Relaxed structures: Fm-3m ThSe(100) on Ia-3 Dy2O3(110)

9 cells of ThSe(100) on 2 of Dy2O3(110), with [01-3] along [1-1-1]; the film is strained by +3.0% and −2.9% in the plane and +0.2% along its normal. The learned potential PET-MAD placed the film on the substrate, for up to three pairs of terminations. DFT then relaxed up to 6 Å on each side of the interface, with the rest of the substrate held and the rest of the film rigid, and the same atoms of each slab alone.

The strained slab of Fm-3m ThSe(100) alone (36 Se and 36 Th atoms), relaxed in r2SCAN+rVV10:
72
Lattice="9.1537 0 0 3.0512 17.2604 0 0 0 23.04" pbc="T T F"
Se 6.074 0.212 6.742
Se 2.344 2.129 6.742
Se 7.769 4.047 6.742
Se 4.039 5.965 6.742
Se 9.464 7.883 6.742
Se 5.734 9.801 6.742
Se 11.159 11.719 6.742
Se 7.43 13.636 6.742
Se 3.7 15.554 6.742
Th 8.786 1.171 7.39
Th 5.057 3.088 7.39
Th 1.327 5.006 7.39
Th 6.752 6.924 7.39
Th 3.022 8.842 7.39
Th 8.447 10.76 7.39
Th 4.718 12.678 7.39
Th 10.142 14.595 7.39
Th 6.413 16.513 7.39
Th 6.076 0.218 9.879
Th 2.346 2.136 9.879
Th 7.771 4.054 9.879
Th 4.042 5.972 9.879
Th 9.466 7.89 9.879
Th 5.737 9.807 9.879
Th 11.161 11.725 9.879
Th 7.432 13.643 9.879
Th 3.702 15.561 9.879
Se 8.787 1.179 10.305
Se 5.058 3.097 10.305
Se 1.329 5.015 10.305
Se 6.753 6.933 10.305
Se 3.024 8.851 10.305
Se 8.448 10.768 10.305
Se 4.719 12.686 10.305
Se 10.143 14.604 10.305
Se 6.414 16.522 10.305
Se 6.081 0.217 12.888
Se 2.351 2.135 12.888
Se 7.776 4.053 12.888
Se 4.046 5.971 12.888
Se 9.471 7.889 12.888
Se 5.742 9.806 12.888
Se 11.166 11.724 12.888
Se 7.437 13.642 12.888
Se 3.707 15.56 12.888
Th 8.793 1.175 13.277
Th 5.064 3.093 13.277
Th 1.334 5.011 13.277
Th 6.759 6.929 13.277
Th 3.029 8.847 13.277
Th 8.454 10.765 13.277
Th 4.724 12.683 13.277
Th 10.149 14.6 13.277
Th 6.42 16.518 13.277
Th 6.101 0.154 15.745
Th 2.372 2.071 15.745
Th 7.797 3.989 15.745
Th 4.067 5.907 15.745
Th 9.492 7.825 15.745
Th 5.762 9.743 15.745
Th 11.187 11.661 15.745
Th 7.457 13.578 15.745
Th 3.728 15.496 15.745
Se 8.813 1.114 16.378
Se 5.084 3.032 16.378
Se 1.354 4.95 16.378
Se 6.779 6.867 16.378
Se 3.05 8.785 16.378
Se 8.474 10.703 16.378
Se 4.745 12.621 16.378
Se 10.169 14.539 16.378
Se 6.44 16.456 16.378
